Relaxed point defects in InGa3Se5 (P3m1)

Each is one defect in a periodic cell, named by the atoms that it adds and removes. Nearby atoms may have rearranged, and its site needn't be the most stable one. Unless it was free, the lattice is the bulk crystal's, which may come from another functional.

One interstitial Se atom (Ga21In7Se36, charge +3, atomic moments summing to 0.7 μB), loosely relaxed in r2SCAN+rVV10:
64
Lattice="-7.7036 6.6715 0 -9.6295 -3.3358 0 -1.9259 3.3358 17.5434" pbc="T T T"
Se -11.473 -0.078 0.035
Se -7.675 6.58 0.017
Se -9.601 3.246 0.059
Ga -5.73 -1.211 0.959
Ga -15.362 2.116 0.967
Ga -7.656 2.109 0.993
Ga -3.801 2.114 1.011
Ga -9.585 -1.222 1.113
Ga -9.574 5.465 1.132
Ga -11.509 2.119 1.153
Se -7.674 1.94 3.341
Se -15.319 2.007 3.314
Se -13.248 5.482 3.298
Se -3.59 2.22 3.356
Se -9.605 -1.195 3.48
Se -11.52 2.171 3.515
Se -9.59 5.48 3.488
In -15.228 4.319 4.639
In -5.503 1.114 4.789
In -7.681 4.146 4.815
In -13.454 1.043 5.245
In -9.704 1.054 5.234
In -1.891 0.996 5.26
In -11.496 4.352 5.293
Se -7.608 -0.03 6.429
Se -5.85 3.192 6.431
Se -13.618 3.347 6.489
Se -7.609 6.477 6.519
Se -9.512 3.315 6.596
Se -11.644 6.634 6.56
Se -11.594 -0.096 6.659
Se -16.449 5.021 7.748
Se -11.665 2.302 9.788
Se -7.811 2.307 9.805
Se -3.981 2.282 9.799
Se -13.594 5.623 9.832
Se -9.733 5.632 9.805
Se -5.855 5.622 9.865
Se -9.753 -1.035 10.228
Ga -13.57 1.155 10.924
Ga -5.914 1.181 10.921
Ga -11.671 4.516 10.912
Ga -7.807 4.533 10.924
Ga -9.749 1.342 10.969
Ga -9.885 7.783 10.971
Ga -15.403 4.455 11.052
Ga -9.729 1.21 13.405
Ga -5.875 1.171 13.352
Ga -11.657 4.51 13.351
Ga -7.804 4.511 13.358
Ga -3.928 4.496 13.357
Ga -9.757 7.819 13.408
Ga -15.469 4.489 13.471
Se -17.431 5.624 14.446
Se -11.655 2.294 14.481
Se -7.772 2.29 14.474
Se -3.949 2.282 14.478
Se -13.535 5.634 14.501
Se -9.716 5.597 14.483
Se -5.847 5.58 14.487
Se -9.608 3.207 17.513
Se -5.681 3.225 17.527
Se -15.322 6.541 17.525
Se -7.65 6.546 17.491

One interstitial Se atom (Ga21In7Se36, charge -3, atomic moments summing to 0.6 μB), relaxed in r2SCAN+rVV10:
64
Lattice="-7.7036 6.6715 0 -9.6295 -3.3358 0 -1.9259 3.3358 17.5434" pbc="T T T"
Se -9.711 3.504 0.137
Se -6.057 3.484 0.088
Se -9.643 -3.162 0.182
Se -11.241 0.133 0.167
Se -3.843 0.205 0.177
Se -13.533 3.601 0.243
Se -7.617 0.163 0.289
Ga -15.466 2.333 1.149
Ga -11.603 2.363 1.135
Ga -3.846 2.589 1.107
Ga -9.667 5.739 1.188
Ga -5.711 -0.891 1.337
Ga -7.809 2.428 1.331
Ga -9.514 -0.957 1.37
Se -11.525 2.238 3.492
Se -3.853 2.18 3.542
Se -15.416 2.258 3.507
Se -9.62 5.608 3.535
Se -9.563 -1.113 3.698
Se -5.775 -0.997 3.673
Se -7.741 2.193 3.667
In -13.462 1.063 5.102
In -11.57 4.431 5.194
In -7.696 4.439 5.214
In -1.963 1.117 5.296
In -15.398 4.438 5.35
In -9.598 1.091 5.383
In -5.735 1.136 5.427
Se -13.46 3.254 6.635
Se -11.592 0.008 6.702
Se -9.655 3.367 6.672
Se -5.755 3.416 6.701
Se -7.73 6.631 6.69
Se -7.679 -0.033 6.809
Se -11.53 6.588 6.752
Se -11.559 2.143 9.539
Se -3.853 2.142 9.548
Se -9.601 5.473 9.548
Se -7.71 2.137 9.562
Se -17.302 5.423 9.822
Se -13.508 5.436 9.821
Se -5.763 5.543 9.804
Ga -13.431 0.997 10.711
Ga -9.664 1.073 10.7
Ga -5.784 1.087 10.711
Ga -11.477 4.333 10.704
Ga -7.738 4.328 10.709
Ga -9.708 7.648 10.718
Ga -15.408 4.368 11.142
Ga -9.777 1.084 13.108
Ga -5.762 1.112 13.122
Ga -7.7 4.212 13.113
Ga -3.782 4.305 13.125
Ga -11.378 4.4 13.104
Ga -9.789 7.645 13.124
Ga -15.415 4.363 13.656
Se -17.665 5.591 14.141
Se -13.154 5.619 14.142
Se -5.758 5.168 14.183
Se -7.777 2.021 14.266
Se -11.593 2.229 14.293
Se -3.89 2.151 14.311
Se -9.486 5.444 14.287
Se -15.386 4.491 16.033

In in place of one Ga atom (Ga20In8Se35, charge -2), loosely relaxed in r2SCAN+rVV10:
63
Lattice="-7.7036 6.6715 0 -9.6295 -3.3358 0 -1.9259 3.3358 17.5434" pbc="T T T"
Se -3.709 0.161 0.113
Se -9.656 3.485 0.136
Se -13.558 3.618 0.095
Se -5.805 3.615 0.085
Se -9.608 -3.046 0.223
Ga -5.706 -0.832 1.126
Ga -11.697 2.386 1.054
Ga -7.658 2.391 1.079
Ga -3.887 2.457 1.084
Ga -15.47 2.483 1.2
Ga -9.502 5.754 1.197
In -9.635 -0.192 1.492
Se -5.873 -1.18 3.438
Se -11.474 2.096 3.392
Se -7.79 2.104 3.422
Se -3.731 2.144 3.398
Se -15.409 2.251 3.535
Se -9.616 5.579 3.543
Se -9.598 -1.412 3.939
In -13.484 0.986 5.015
In -5.759 1.013 5.019
In -11.564 4.332 5.004
In -7.713 4.314 5.097
In -9.616 0.876 5.393
In -1.823 1.006 5.626
In -15.505 4.363 5.687
Se -9.675 3.243 6.543
Se -5.765 3.205 6.497
Se -13.399 3.181 6.569
Se -11.636 6.516 6.571
Se -11.69 0.006 6.789
Se -7.564 0.036 6.823
Se -7.711 6.323 6.95
Se -11.549 2.218 9.737
Se -7.711 2.225 9.724
Se -3.851 2.221 9.717
Se -17.33 5.548 9.724
Se -13.477 5.541 9.758
Se -9.651 5.547 9.765
Se -5.755 5.55 9.761
Ga -9.636 1.105 10.838
Ga -5.785 1.12 10.824
Ga -7.713 4.44 10.84
Ga -9.644 7.792 10.838
Ga -13.469 1.101 10.855
Ga -15.421 4.447 10.857
Ga -11.571 4.428 10.874
Ga -9.64 1.12 13.274
Ga -5.785 1.116 13.251
Ga -15.42 4.446 13.291
Ga -11.57 4.448 13.298
Ga -7.717 4.45 13.269
Ga -3.845 4.44 13.288
Ga -9.646 7.795 13.268
Se -11.548 2.23 14.427
Se -7.691 2.224 14.381
Se -3.857 2.219 14.403
Se -5.781 5.545 14.391
Se -17.338 5.57 14.395
Se -13.485 5.585 14.394
Se -9.63 5.581 14.388
Se -13.855 3.676 17.324
Se -9.234 3.68 17.358

In in place of one Ga atom (Ga20In8Se35, charge -1, atomic moments summing to 0.6 μB), loosely relaxed in r2SCAN+rVV10:
63
Lattice="-7.7036 6.6715 0 -9.6295 -3.3358 0 -1.9259 3.3358 17.5434" pbc="T T T"
Se -9.612 -3.268 0.093
Se -3.768 0.102 0.095
Se -9.663 3.417 0.11
Se -13.532 3.501 0.078
Se -5.797 3.483 0.081
Ga -5.723 -0.95 1.147
Ga -11.652 2.339 1.115
Ga -7.698 2.356 1.131
Ga -3.907 2.355 1.141
In -9.643 -0.767 1.229
Ga -15.422 2.356 1.183
Ga -9.579 5.657 1.18
Se -11.508 2.17 3.443
Se -5.823 -1.137 3.476
Se -7.738 2.177 3.461
Se -3.789 2.192 3.465
Se -15.406 2.258 3.512
Se -9.618 5.599 3.511
Se -9.616 -1.228 3.776
In -13.485 1.072 5.101
In -5.763 1.084 5.11
In -11.549 4.407 5.079
In -7.71 4.401 5.133
In -9.62 1.023 5.316
In -1.877 1.082 5.47
In -15.442 4.433 5.467
Se -5.774 3.3 6.545
Se -13.427 3.277 6.591
Se -9.65 3.324 6.58
Se -11.607 6.6 6.604
Se -11.625 0.028 6.719
Se -7.641 0.042 6.735
Se -7.697 6.512 6.794
Se -3.852 2.233 9.745
Se -9.624 -1.108 9.757
Se -11.548 2.24 9.762
Se -7.698 2.244 9.751
Se -13.474 5.556 9.757
Se -9.634 5.562 9.751
Se -5.764 5.562 9.753
Ga -5.784 1.12 10.846
Ga -13.48 1.122 10.862
Ga -9.631 1.126 10.855
Ga -15.411 4.451 10.862
Ga -11.558 4.461 10.873
Ga -7.708 4.465 10.856
Ga -9.643 7.791 10.851
Ga -9.638 1.119 13.29
Ga -5.785 1.129 13.276
Ga -15.414 4.463 13.296
Ga -11.561 4.458 13.304
Ga -7.71 4.456 13.287
Ga -3.852 4.451 13.297
Ga -9.632 7.808 13.283
Se -11.547 2.231 14.43
Se -7.699 2.229 14.408
Se -3.848 2.228 14.416
Se -17.328 5.573 14.422
Se -13.478 5.586 14.409
Se -9.622 5.586 14.403
Se -5.775 5.566 14.405
Se -13.724 3.539 17.472
Se -9.404 3.548 17.496

In in place of one Se atom (Ga21In8Se34, charge +1), loosely relaxed in r2SCAN+rVV10:
63
Lattice="-7.7036 6.6715 0 -9.6295 -3.3358 0 -1.9259 3.3358 17.5434" pbc="T T T"
Se -7.741 -0.075 0.047
Se -3.904 -0.019 0.025
Se -5.838 3.339 0.038
Se -13.505 3.324 0.064
Ga -11.584 2.148 1.037
Ga -3.87 2.262 0.998
Ga -9.626 5.513 0.959
Ga -9.739 -1.194 1.101
Ga -5.805 -1.119 1.136
Ga -7.757 2.168 1.052
Ga -15.503 2.254 1.061
Se -3.648 2.289 3.345
Se -9.564 5.691 3.313
Se -7.733 2.119 3.394
Se -11.439 2.181 3.405
Se -15.49 2.476 3.424
Se -5.852 -1.158 3.5
In -10.462 -1.718 3.561
In -5.658 1.117 5.02
In -13.47 1.165 5.007
In -7.664 4.425 4.952
In -11.513 4.532 5.081
In -9.661 1.173 5.32
In -15.394 4.431 5.671
In -1.724 1.191 6.237
Se -5.729 3.335 6.401
Se -9.583 3.471 6.502
Se -7.679 0.126 6.609
Se -13.318 3.29 6.595
Se -11.627 6.639 6.676
Se -11.626 0.292 6.831
Se -7.519 6.34 6.925
Se -11.522 2.202 9.811
Se -7.674 2.194 9.752
Se -3.818 2.183 9.779
Se -17.307 5.515 9.781
Se -13.47 5.509 9.763
Se -9.618 5.52 9.793
Se -5.721 5.492 9.8
Ga -13.442 1.061 10.908
Ga -9.598 1.08 10.876
Ga -5.768 1.066 10.859
Ga -15.39 4.392 10.882
Ga -11.557 4.42 10.901
Ga -7.686 4.404 10.876
Ga -9.614 7.743 10.897
Ga -9.604 1.065 13.309
Ga -5.778 1.077 13.292
Ga -15.4 4.403 13.312
Ga -11.552 4.414 13.329
Ga -7.701 4.389 13.306
Ga -3.835 4.392 13.332
Ga -9.618 7.741 13.329
Se -11.522 2.18 14.425
Se -7.681 2.174 14.44
Se -3.845 2.165 14.437
Se -17.308 5.516 14.436
Se -13.475 5.534 14.423
Se -9.604 5.512 14.437
Se -5.768 5.508 14.42
Se -13.524 3.334 17.42
Se -9.657 9.947 17.391
Se -11.587 6.605 17.508

In in place of one Se atom (Ga21In8Se34, charge +3), relaxed in r2SCAN+rVV10:
63
Lattice="-7.7036 6.6715 0 -9.6295 -3.3358 0 -1.9259 3.3358 17.5434" pbc="T T T"
Se -17.326 3.34 0.035
Se -11.528 0.026 0.12
Se -7.692 -0.036 0.057
Se -3.824 -0.008 0.069
Se -13.452 3.301 0.137
Se -9.651 3.33 0.129
Se -5.786 3.36 0.052
Ga -9.623 -1.135 1.132
Ga -5.768 -1.121 1.118
Ga -15.437 2.24 1.132
Ga -7.697 2.207 1.08
Ga -3.858 2.23 1.08
Ga -9.598 5.577 1.13
Ga -11.552 2.217 1.265
Se -7.718 1.987 3.43
Se -4.057 2.347 3.429
Se -9.628 -1.089 3.509
Se -5.569 -1.038 3.472
Se -15.4 2.229 3.51
Se -9.647 5.537 3.512
Se -11.556 2.227 3.631
In -2.145 1.221 4.798
In -7.714 4.201 4.802
In -15.209 4.55 4.852
In -13.438 1.091 5.34
In -9.679 1.12 5.348
In -5.809 1.1 5.365
In -11.578 4.397 5.405
Se -11.53 -0.207 6.645
Se -7.762 -0.151 6.618
Se -9.497 3.424 6.644
Se -5.903 3.439 6.591
Se -11.435 6.73 6.604
Se -13.645 3.328 6.662
In -7.729 6.552 7.629
Se -11.548 2.227 9.677
Se -7.68 2.234 9.72
Se -3.842 2.212 9.729
Se -13.487 5.576 9.719
Se -17.319 5.526 9.773
Se -9.582 5.585 9.801
Se -5.815 5.59 9.792
Ga -13.443 1.089 10.825
Ga -9.623 1.168 10.824
Ga -11.611 4.428 10.827
Ga -5.778 1.115 10.865
Ga -7.701 4.402 10.925
Ga -15.378 4.483 10.914
Ga -9.655 7.817 10.916
Ga -9.635 1.116 13.273
Ga -5.781 1.115 13.299
Ga -15.394 4.462 13.341
Ga -11.549 4.466 13.277
Ga -3.874 4.472 13.277
Ga -9.64 7.802 13.342
Ga -7.708 4.448 13.351
Se -11.553 2.235 14.372
Se -7.706 2.21 14.419
Se -3.859 2.257 14.412
Se -17.322 5.585 14.415
Se -13.45 5.566 14.423
Se -9.635 5.566 14.431
Se -5.765 5.567 14.434

In in place of one Se atom (Ga21In8Se34, charge -1), relaxed in r2SCAN+rVV10:
63
Lattice="-7.7036 6.6715 0 -9.6295 -3.3358 0 -1.9259 3.3358 17.5434" pbc="T T T"
Se -9.701 -3.224 0.009
Se -13.627 3.492 0.003
Se -3.89 0.082 0.068
Ga -11.672 2.336 1
Ga -3.867 2.403 1.022
Ga -5.855 -0.976 1.123
Ga -9.718 -0.931 1.137
Ga -7.718 2.326 1.052
Ga -15.515 2.366 1.115
Ga -9.655 5.609 1.076
Se -11.395 2.048 3.318
Se -3.583 2.215 3.347
Se -7.736 2.101 3.356
Se -9.616 5.64 3.407
Se -5.934 -1.203 3.471
Se -15.445 2.41 3.46
In -10.1 -0.78 3.71
In -7.688 4.35 4.917
In -13.415 1.049 5.011
In -5.674 1.07 4.983
In -11.477 4.405 4.971
In -9.623 1.035 5.796
In -1.743 1.096 5.797
In -15.38 4.365 5.764
Se -5.756 3.282 6.391
Se -13.249 3.2 6.554
Se -9.587 3.475 6.598
Se -11.603 6.546 6.565
Se -7.443 0.018 6.831
Se -7.589 6.302 6.898
Se -11.761 0.057 7.014
Se -7.689 2.193 9.738
Se -11.527 2.204 9.782
Se -3.855 2.178 9.755
Se -17.318 5.52 9.753
Se -13.452 5.51 9.775
Se -9.627 5.528 9.772
Se -5.734 5.517 9.773
Ga -7.694 4.411 10.846
Ga -13.455 1.069 10.871
Ga -9.613 1.08 10.858
Ga -5.782 1.077 10.86
Ga -15.399 4.417 10.868
Ga -11.545 4.416 10.902
Ga -9.634 7.756 10.86
Ga -9.619 1.081 13.287
Ga -5.79 1.077 13.284
Ga -15.404 4.406 13.299
Ga -11.551 4.422 13.323
Ga -7.699 4.417 13.274
Ga -3.836 4.407 13.298
Ga -9.637 7.752 13.289
Se -11.533 2.191 14.421
Se -7.693 2.204 14.406
Se -3.853 2.185 14.41
Se -17.325 5.526 14.401
Se -13.483 5.54 14.422
Se -9.602 5.534 14.415
Se -5.764 5.514 14.408
Se -13.549 3.462 17.387
Se -9.648 3.438 17.514
Se -11.578 6.751 17.518
Se -7.741 6.826 17.535

In in place of one Se atom (Ga21In8Se34, charge -3), relaxed in r2SCAN+rVV10:
63
Lattice="-7.7036 6.6715 0 -9.6295 -3.3358 0 -1.9259 3.3358 17.5434" pbc="T T T"
Se -9.559 -3.234 0.007
Se -5.802 3.379 0.03
Se -11.684 0.135 0.078
Se -13.478 3.543 0.209
Ga -7.834 2.238 0.868
Ga -9.647 5.703 0.912
Ga -9.701 -0.943 1.067
Ga -3.909 2.231 1.137
Ga -15.358 2.324 1.093
Ga -11.658 2.334 1.193
Ga -5.899 -0.538 1.548
Se -7.615 1.952 3.212
Se -9.856 5.485 3.203
Se -9.401 -1.225 3.368
Se -15.378 2.345 3.424
Se -3.794 2.105 3.489
Se -11.515 2.29 3.536
Se -13.359 5.253 4.094
In -7.794 4.3 4.372
In -9.649 0.94 5.013
In -13.416 1.065 5.093
In -1.571 0.792 5.185
In -5.707 1.003 5.28
In -15.362 4.393 5.844
In -11.669 4.586 6
Se -9.431 3.382 6.379
Se -5.983 3.586 6.375
Se -11.498 -0.168 6.52
Se -7.742 0.278 6.782
Se -3.776 0.315 6.96
Se -13.312 2.945 7.081
In -7.725 5.948 7.189
Se -13.492 5.54 9.747
Se -17.316 5.556 9.727
Se -11.482 2.202 9.784
Se -7.681 2.23 9.768
Se -3.858 2.275 9.772
Se -9.634 5.542 9.803
Se -5.788 5.544 9.784
Ga -9.64 7.824 10.839
Ga -9.594 1.096 10.892
Ga -5.77 1.108 10.852
Ga -13.436 1.16 10.894
Ga -15.415 4.445 10.858
Ga -11.601 4.431 10.903
Ga -7.71 4.433 10.906
Ga -9.621 1.064 13.326
Ga -5.793 1.09 13.289
Ga -15.431 4.423 13.284
Ga -11.624 4.39 13.327
Ga -7.723 4.43 13.327
Ga -3.833 4.409 13.307
Ga -9.654 7.766 13.265
Se -11.549 2.174 14.449
Se -7.693 2.208 14.445
Se -3.854 2.18 14.422
Se -17.351 5.506 14.429
Se -13.52 5.55 14.434
Se -5.766 5.548 14.404
Se -9.663 5.555 14.394
Se -9.944 3.483 17.269
Se -5.654 3.522 17.385
Se -11.676 6.753 17.504

In in place of one Se atom (Ga21In8Se34, charge -2, atomic moments summing to 0.6 μB), relaxed in r2SCAN+rVV10:
63
Lattice="-7.7036 6.6715 0 -9.6295 -3.3358 0 -1.9259 3.3358 17.5434" pbc="T T T"
Se -9.558 -3.226 0.013
Se -5.782 3.398 0.038
Se -9.736 3.49 0.014
Se -11.686 0.165 0.053
Se -13.461 3.566 0.182
Ga -7.828 2.254 0.835
Ga -9.683 -0.902 0.988
Ga -9.609 5.749 1.028
Ga -15.332 2.349 1.057
Ga -3.88 2.265 1.144
Ga -11.644 2.36 1.175
Ga -5.956 -0.559 1.508
Se -7.554 1.877 3.17
Se -9.415 -1.209 3.295
Se -9.737 5.496 3.344
Se -15.35 2.325 3.404
Se -3.771 2.094 3.497
Se -11.492 2.312 3.52
Se -13.301 5.267 4.047
In -7.689 4.176 4.349
In -9.619 0.956 4.94
In -13.407 1.05 5.034
In -1.537 0.931 5.178
In -5.665 0.954 5.326
In -15.422 4.394 5.657
In -11.676 4.531 5.975
Se -9.399 3.394 6.388
Se -5.955 3.512 6.361
Se -11.476 -0.056 6.531
Se -7.771 0.206 6.745
Se -11.367 6.932 6.942
Se -13.467 2.956 6.995
In -7.798 5.816 7.291
Se -17.329 5.543 9.735
Se -11.533 2.204 9.784
Se -7.705 2.219 9.764
Se -3.874 2.253 9.76
Se -13.504 5.542 9.756
Se -5.805 5.538 9.839
Se -9.66 5.528 9.876
Ga -13.462 1.113 10.905
Ga -9.627 1.096 10.879
Ga -5.789 1.106 10.863
Ga -11.638 4.413 10.928
Ga -7.724 4.4 10.946
Ga -15.425 4.454 10.891
Ga -9.656 7.83 10.861
Ga -9.641 1.083 13.317
Ga -5.799 1.091 13.302
Ga -15.436 4.43 13.32
Ga -11.631 4.406 13.349
Ga -3.861 4.41 13.319
Ga -9.676 7.784 13.284
Ga -7.73 4.432 13.361
Se -11.572 2.178 14.442
Se -7.707 2.202 14.448
Se -3.876 2.196 14.44
Se -17.365 5.53 14.427
Se -5.775 5.546 14.434
Se -9.673 5.572 14.401
Se -13.523 5.557 14.457
Se -9.956 3.532 17.184
Se -5.653 3.506 17.493

Ga in place of one Se atom (Ga22In7Se34, charge +1), loosely relaxed in r2SCAN+rVV10:
63
Lattice="-7.7036 6.6715 0 -9.6295 -3.3358 0 -1.9259 3.3358 17.5434" pbc="T T T"
Se -5.694 3.259 0.003
Se -9.573 3.336 0.062
Se -11.335 -0.062 0.198
Ga -5.692 -1.082 0.918
Ga -15.391 2.184 0.93
Ga -7.651 2.157 1.048
Ga -11.494 2.207 1.126
Ga -3.744 2.217 1.09
Ga -9.52 5.586 1.076
Ga -9.366 -1.225 1.293
Se -5.902 -1.116 3.268
Se -15.527 2.378 3.269
Se -7.832 2.136 3.412
Se -3.8 2.276 3.435
Se -9.655 5.692 3.445
Ga -8.345 -1.8 3.473
Se -11.522 2.221 3.488
In -13.571 1.209 5.049
In -5.859 1.175 5.008
In -11.703 4.462 5.13
In -7.803 4.504 5.083
In -2.064 1.051 5.393
In -9.66 1.229 5.411
In -15.694 4.631 6.023
Se -5.857 3.41 6.432
Se -11.632 0.022 6.546
Se -13.549 3.32 6.633
Se -9.75 3.494 6.606
Se -11.807 6.671 6.557
Se -7.689 0.34 6.847
Se -7.973 6.512 6.86
Se -9.642 -1.107 9.791
Se -11.573 2.218 9.778
Se -3.874 2.222 9.759
Se -7.723 2.257 9.81
Se -13.506 5.551 9.785
Se -9.672 5.555 9.812
Se -5.804 5.556 9.785
Ga -13.509 1.105 10.877
Ga -9.656 1.123 10.89
Ga -5.806 1.113 10.875
Ga -15.435 4.441 10.897
Ga -11.596 4.436 10.9
Ga -7.739 4.468 10.914
Ga -9.664 7.791 10.881
Ga -9.647 1.107 13.316
Ga -5.795 1.101 13.304
Ga -11.587 4.437 13.321
Ga -3.87 4.442 13.307
Ga -15.424 4.45 13.323
Ga -7.716 4.465 13.337
Ga -9.651 7.788 13.308
Se -11.564 2.212 14.431
Se -7.705 2.22 14.425
Se -3.865 2.215 14.425
Se -17.342 5.553 14.439
Se -13.49 5.555 14.446
Se -9.652 5.568 14.429
Se -5.767 5.568 14.444
Se -9.553 3.333 17.443
Se -5.642 3.356 17.523
Se -15.308 6.622 17.526
Se -19.209 6.657 17.455

Ga in place of one Se atom (Ga22In7Se34, charge +3), loosely relaxed in r2SCAN+rVV10:
63
Lattice="-7.7036 6.6715 0 -9.6295 -3.3358 0 -1.9259 3.3358 17.5434" pbc="T T T"
Se -7.669 -0.029 0.026
Se -3.806 0.006 0.048
Se -17.303 3.341 0.029
Se -5.775 3.376 0.033
Se -11.521 0.048 0.105
Se -13.424 3.314 0.138
Se -9.64 3.337 0.102
Ga -7.685 2.216 1.043
Ga -9.61 -1.12 1.087
Ga -5.746 -1.103 1.1
Ga -3.848 2.24 1.061
Ga -15.413 2.254 1.126
Ga -9.585 5.581 1.103
Ga -11.522 2.228 1.263
Se -7.747 2 3.396
Se -4.057 2.375 3.412
Se -9.614 -1.119 3.47
Se -5.57 -1.047 3.465
Se -15.395 2.241 3.508
Se -9.629 5.535 3.487
Se -11.557 2.205 3.64
In -2.147 1.225 4.741
In -7.697 4.206 4.78
In -15.203 4.541 4.872
In -9.679 1.064 5.295
In -5.84 1.109 5.295
In -13.45 1.088 5.405
In -11.591 4.381 5.375
Se -11.525 -0.237 6.622
Se -7.751 -0.147 6.609
Se -9.507 3.41 6.632
Se -5.93 3.406 6.593
Se -11.425 6.73 6.593
Se -13.633 3.348 6.682
Ga -8.722 6.068 7.44
Se -11.547 2.224 9.719
Se -13.479 5.576 9.742
Se -9.616 -1.104 9.758
Se -7.673 2.235 9.766
Se -3.849 2.242 9.757
Se -5.787 5.581 9.754
Se -9.587 5.594 9.893
Ga -13.486 1.133 10.86
Ga -9.623 1.14 10.866
Ga -5.765 1.11 10.891
Ga -11.633 4.409 10.87
Ga -7.626 4.416 10.932
Ga -15.406 4.464 10.884
Ga -9.632 7.899 10.921
Ga -9.63 1.13 13.305
Ga -5.776 1.126 13.321
Ga -15.396 4.475 13.319
Ga -11.549 4.465 13.313
Ga -3.856 4.466 13.305
Ga -9.623 7.829 13.347
Ga -7.686 4.448 13.359
Se -11.545 2.241 14.419
Se -7.697 2.22 14.45
Se -3.848 2.25 14.441
Se -17.306 5.591 14.442
Se -13.455 5.574 14.433
Se -9.619 5.582 14.417
Se -5.756 5.587 14.441

Ga in place of one Se atom (Ga22In7Se34, charge -1), relaxed in r2SCAN+rVV10:
63
Lattice="-7.7036 6.6715 0 -9.6295 -3.3358 0 -1.9259 3.3358 17.5434" pbc="T T T"
Se -9.748 -3.229 0.023
Se -13.656 3.467 0.018
Se -5.889 3.47 0.015
Se -7.845 0.031 0.1
Se -3.954 0.076 0.091
Ga -11.712 2.303 0.985
Ga -5.9 -1.001 1.148
Ga -7.795 2.291 1.067
Ga -15.574 2.355 1.129
Ga -3.93 2.4 1.056
Ga -9.701 5.584 1.07
Ga -9.853 -1.016 1.335
Se -11.445 2.201 3.294
Se -7.575 2.189 3.364
Se -3.466 2.25 3.368
Se -9.589 5.665 3.382
Se -5.885 -1.134 3.503
Se -15.415 2.43 3.475
Ga -10.336 -1.025 3.771
In -7.656 4.386 4.944
In -11.426 4.415 4.953
In -13.336 1.06 5.069
In -5.599 1.063 5.096
In -9.557 0.943 5.382
In -15.31 4.372 5.67
In -1.718 1.098 5.878
Se -5.7 3.3 6.413
Se -9.548 3.328 6.478
Se -13.215 3.232 6.566
Se -11.547 6.505 6.632
Se -7.486 0.022 6.756
Se -7.515 6.334 6.884
Se -11.622 0.113 6.967
Se -7.683 2.208 9.728
Se -3.84 2.193 9.738
Se -17.316 5.531 9.748
Se -11.525 2.222 9.773
Se -13.457 5.53 9.773
Se -9.615 5.533 9.758
Se -5.731 5.527 9.769
Ga -9.61 1.095 10.847
Ga -7.688 4.423 10.847
Ga -13.449 1.081 10.861
Ga -5.773 1.101 10.851
Ga -15.4 4.426 10.863
Ga -11.543 4.432 10.889
Ga -9.63 7.761 10.852
Ga -9.625 1.094 13.277
Ga -5.792 1.088 13.278
Ga -15.408 4.417 13.291
Ga -11.554 4.433 13.313
Ga -7.7 4.427 13.276
Ga -3.83 4.424 13.288
Ga -9.635 7.758 13.284
Se -11.534 2.205 14.418
Se -7.698 2.212 14.403
Se -3.854 2.198 14.399
Se -17.327 5.54 14.395
Se -13.486 5.547 14.417
Se -9.608 5.54 14.417
Se -5.763 5.526 14.402
Se -13.583 3.428 17.435
Se -11.636 6.722 17.506

Ga in place of one Se atom (Ga22In7Se34, charge -3), relaxed in r2SCAN+rVV10:
63
Lattice="-7.7036 6.6715 0 -9.6295 -3.3358 0 -1.9259 3.3358 17.5434" pbc="T T T"
Se -3.819 0.041 0.006
Se -9.632 3.317 0.025
Se -13.556 3.395 0.013
Se -9.659 -3.241 0.081
Se -11.521 0.01 0.053
Se -7.738 0.019 0.068
Ga -5.783 -1.026 1.084
Ga -15.48 2.241 1.085
Ga -11.64 2.256 1.102
Ga -7.663 2.251 1.111
Ga -3.868 2.309 1.066
Ga -9.612 5.546 1.079
Ga -9.651 -1.027 1.53
Se -5.823 -1.201 3.397
Se -11.391 2.035 3.411
Se -7.797 2.143 3.417
Se -3.846 2.21 3.372
Se -15.398 2.343 3.386
Se -9.629 5.62 3.396
Ga -9.65 -1.048 4.024
In -5.782 1.085 5.02
In -11.52 4.402 4.968
In -7.673 4.487 5.026
In -13.424 1.093 5.051
In -1.804 1.186 5.564
In -15.501 4.565 5.591
In -9.596 0.997 5.756
Se -5.761 3.335 6.439
Se -13.392 3.317 6.515
Se -11.588 6.613 6.509
Se -9.62 3.464 6.58
Se -7.671 6.449 6.937
Se -11.762 0.088 7.01
Se -7.417 0.136 6.999
Se -11.551 2.237 9.728
Se -7.709 2.239 9.73
Se -3.868 2.21 9.701
Se -17.331 5.545 9.702
Se -13.461 5.533 9.736
Se -9.632 5.544 9.73
Se -5.758 5.542 9.72
Ga -13.476 1.105 10.82
Ga -9.641 1.107 10.808
Ga -5.794 1.108 10.815
Ga -15.409 4.442 10.813
Ga -7.704 4.462 10.83
Ga -9.646 7.781 10.801
Ga -11.552 4.446 10.867
Ga -9.642 1.101 13.242
Ga -5.804 1.073 13.248
Ga -15.415 4.411 13.248
Ga -9.648 7.754 13.237
Ga -11.564 4.416 13.289
Ga -3.842 4.411 13.254
Ga -7.712 4.454 13.257
Se -11.548 2.184 14.41
Se -7.708 2.217 14.372
Se -3.86 2.182 14.378
Se -17.336 5.534 14.356
Se -13.498 5.529 14.402
Se -9.628 5.545 14.408
Se -5.758 5.526 14.388
Se -7.704 6.717 17.471
